Relaxed surfaces of HgAl2Se2 (P-3m1)

Miller indices refer to the conventional cell with roughly a = 3.8 Å, c = 10.7 Å. A slab's termination, or an adsorbate's site, needn't be the most stable one. Unless it was free, the lattice is the bulk crystal's, which may come from another functional.

A (0001) slab (2 Al, 1 Hg and 2 Se atoms), relaxed in r2SCAN+rVV10:
5
Lattice="3.7129 0 0 -1.8565 3.2155 0 0 0 21.6704" pbc="T T F"
Se 1.856 1.072 7.07
Al 0 0 8.233
Hg 0 0 10.835
Al 0 0 13.437
Se 0 2.144 14.6
